Relaxed structures: P63/mmc ScTe(10-10) on Fm-3m Rh(110)

2 cells of ScTe(10-10) on 11 of Rh(110), with [1-210] along [1-1-4]; the film is strained by +3.4% and −4.2% in the plane and +0.6% along its normal. The learned potential PET-MAD placed the film on the substrate, for up to three pairs of terminations. DFT then relaxed up to 6 Å on each side of the interface, with the rest of the substrate held and the rest of the film rigid, and the same atoms of each slab alone.

The interface (99 Rh, 32 Sc and 32 Te atoms), relaxed in r2SCAN+rVV10:
163
Lattice="2.6831 7.589 0 -13.4156 3.7945 0 0 0 40.32" pbc="T T F"
Rh -10.727 3.792 7.024
Rh -8.044 3.792 7.024
Rh -5.361 3.792 7.024
Rh -2.678 3.792 7.024
Rh 0.005 3.792 7.024
Rh -10.727 7.586 7.024
Rh -8.044 7.586 7.024
Rh -5.361 7.586 7.024
Rh -2.678 7.586 7.024
Rh 0.005 7.586 7.024
Rh -10.727 11.381 7.024
Rh -6.706 1.897 8.227
Rh -4.023 1.897 8.227
Rh -1.34 1.897 8.227
Rh -12.072 5.692 8.227
Rh -9.389 5.692 8.227
Rh -6.706 5.692 8.227
Rh -4.023 5.692 8.227
Rh -1.34 5.692 8.227
Rh 1.343 5.692 8.227
Rh -9.389 9.486 8.227
Rh -6.706 9.486 8.227
Rh 0.002 0.001 9.587
Rh -10.731 3.796 9.587
Rh -8.047 3.796 9.587
Rh -5.364 3.796 9.587
Rh -2.681 3.796 9.587
Rh 0.002 3.796 9.587
Rh -10.731 7.59 9.587
Rh -8.047 7.59 9.587
Rh -5.364 7.59 9.587
Rh -2.681 7.59 9.587
Rh 0.002 7.59 9.587
Rh -6.707 1.897 10.958
Rh -4.024 1.897 10.958
Rh -1.341 1.897 10.958
Rh -12.074 5.692 10.958
Rh -9.39 5.692 10.958
Rh -6.707 5.692 10.958
Rh -4.024 5.692 10.958
Rh -1.341 5.692 10.958
Rh 1.342 5.692 10.958
Rh -9.39 9.486 10.958
Rh -6.707 9.486 10.958
Rh 0 0 12.253
Rh -10.732 3.795 12.253
Rh -8.049 3.794 12.253
Rh -5.366 3.794 12.253
Rh -2.683 3.794 12.253
Rh 0 3.794 12.253
Rh -10.732 7.589 12.253
Rh -8.049 7.589 12.253
Rh -5.366 7.589 12.253
Rh -2.683 7.589 12.253
Rh 0 7.589 12.253
Rh -6.697 1.898 13.588
Rh -4.025 1.899 13.614
Rh -1.335 1.899 13.605
Rh -12.077 5.686 13.623
Rh -9.399 5.691 13.581
Rh -6.707 5.687 13.589
Rh -4.022 5.694 13.582
Rh -1.34 5.694 13.604
Rh 1.343 5.699 13.616
Rh -9.402 9.487 13.59
Rh -6.706 9.486 13.582
Rh -10.743 3.79 14.931
Rh -8.05 3.791 14.922
Rh -5.353 3.786 14.941
Rh -2.677 3.804 14.939
Rh -8.061 7.586 14.924
Rh -5.362 7.597 14.927
Rh 0.018 3.784 14.965
Rh -10.746 7.579 14.951
Rh -2.664 7.601 14.966
Rh 0.001 7.619 14.951
Rh 2.676 7.577 14.99
Rh -6.699 5.678 16.184
Rh -1.316 5.683 16.218
Rh -6.715 9.485 16.187
Rh -4.02 1.936 16.296
Rh -1.335 1.892 16.291
Rh -12.097 5.655 16.332
Rh -9.393 5.703 16.27
Rh -4.017 5.746 16.255
Rh 1.326 5.727 16.316
Rh -9.427 9.437 16.294
Rh -4.038 9.434 16.287
Rh -10.756 3.729 17.598
Rh -8.035 3.811 17.586
Rh -5.357 3.843 17.625
Rh -2.674 3.863 17.626
Rh -10.798 7.586 17.611
Rh -8.081 7.564 17.624
Rh 0.022 7.644 17.635
Rh -10.715 11.351 17.641
Rh 0.002 3.782 17.654
Rh -2.694 7.548 17.73
Rh -5.374 7.597 17.692
Sc -9.884 5.569 18.994
Te -6.929 5.665 19.049
Sc -4.122 5.657 19.031
Te -6.509 9.593 19.002
Sc -6.26 1.928 19.052
Te -1.22 5.812 19.093
Sc -9.443 9.225 19.104
Te -3.101 2.033 19.331
Te -11.941 7.438 20.096
Te 2.61 7.577 20.314
Sc -0.931 2.402 21.411
Sc -2.877 7.253 21.404
Sc -4.44 3.247 21.524
Sc 0.454 5.991 21.514
Te -9.354 4.572 21.696
Te -8.107 8.328 21.687
Sc -6.489 5.898 21.905
Sc -5.295 9.66 21.949
Te -2.044 4.715 22.749
Sc -10.475 6.972 22.685
Sc -9.097 10.792 22.69
Te -0.608 8.456 22.813
Te -6.132 3.731 23.836
Te -4.742 7.506 23.793
Te 0.625 1.802 23.856
Te -11.397 9.376 23.897
Sc -0.282 4.175 25.125
Sc -3.777 5.115 25.125
Te -8.74 6.541 25.051
Sc 1.06 7.97 25.125
Sc -2.436 8.909 25.125
Te -7.399 10.336 25.051
Sc -7.661 4.177 26.278
Sc -11.158 5.114 26.274
Sc -6.319 7.971 26.278
Sc -9.817 8.908 26.274
Te -2.7 2.749 26.352
Te -1.359 6.543 26.352
Te 1.294 3.706 27.397
Te -5.358 5.585 27.397
Te 2.635 7.5 27.397
Te -4.016 9.38 27.397
Te -9.414 4.649 28.735
Te -8.072 8.443 28.735
Sc -0.793 2.224 28.804
Sc -4.607 3.269 28.798
Sc 0.549 6.018 28.804
Sc -3.265 7.064 28.798
Te -2.032 4.645 29.668
Sc -6.854 6.024 29.665
Sc -10.634 7.07 29.672
Te -0.691 8.439 29.668
Sc -5.512 9.818 29.665
Sc -9.293 10.864 29.672
Te -6.246 3.783 31.277
Te -12.577 5.516 31.287
Te -4.904 7.578 31.277
Te -11.236 9.31 31.287
Sc -0.44 4.196 31.92
Sc -3.626 5.104 31.915
Sc 0.901 7.991 31.92
Sc -2.284 8.899 31.915
Te -2.705 2.754 33.321
Te -1.363 6.549 33.321

The strained slab of P63/mmc ScTe(10-10) alone (32 Sc and 32 Te atoms), relaxed in r2SCAN+rVV10:
64
Lattice="2.6831 7.589 0 -13.4156 3.7945 0 0 0 28.8" pbc="T T F"
Te -8.736 6.555 6.768
Te -7.392 10.349 6.768
Sc -7.809 4.192 8.142
Sc -11 5.123 8.143
Sc -6.468 7.984 8.143
Sc -9.657 8.919 8.142
Te 1.135 3.805 8.771
Te -5.183 5.507 8.763
Te 2.475 7.6 8.77
Te -3.842 9.303 8.766
Sc -0.769 2.248 10.382
Sc -4.628 3.273 10.381
Te -9.404 4.657 10.393
Sc 0.573 6.044 10.382
Sc -3.289 7.065 10.38
Te -8.064 8.451 10.393
Sc -6.851 6.006 11.248
Sc -5.513 9.799 11.25
Sc -10.612 7.101 11.259
Sc -9.269 10.897 11.257
Te -2.026 4.658 11.398
Te -0.686 8.453 11.398
Te -6.108 3.707 12.671
Te -12.706 5.608 12.671
Te -4.765 7.501 12.672
Te -11.363 9.403 12.67
Sc -0.278 4.187 13.834
Sc -3.773 5.126 13.835
Te -8.736 6.553 13.761
Sc 1.064 7.981 13.834
Sc -2.431 8.921 13.835
Te -7.394 10.347 13.761
Sc -7.656 4.188 14.987
Sc -11.154 5.125 14.983
Sc -6.315 7.983 14.987
Sc -9.812 8.92 14.983
Te -2.696 2.761 15.062
Te -1.355 6.555 15.062
Te 1.298 3.718 16.106
Te -5.353 5.597 16.107
Te 2.639 7.512 16.106
Te -4.012 9.391 16.107
Te -9.409 4.66 17.445
Te -8.068 8.455 17.445
Sc -0.788 2.235 17.514
Sc -4.602 3.281 17.508
Sc 0.553 6.03 17.514
Sc -3.261 7.075 17.508
Te -2.028 4.656 18.378
Sc -6.85 6.035 18.375
Sc -10.63 7.082 18.382
Te -0.686 8.451 18.378
Sc -5.508 9.83 18.375
Sc -9.288 10.876 18.382
Te -6.241 3.795 19.986
Te -12.573 5.527 19.996
Te -4.9 7.589 19.986
Te -11.231 9.322 19.996
Sc -0.436 4.208 20.63
Sc -3.621 5.116 20.624
Sc 0.905 8.002 20.63
Sc -2.28 8.91 20.624
Te -2.7 2.766 22.031
Te -1.359 6.561 22.031
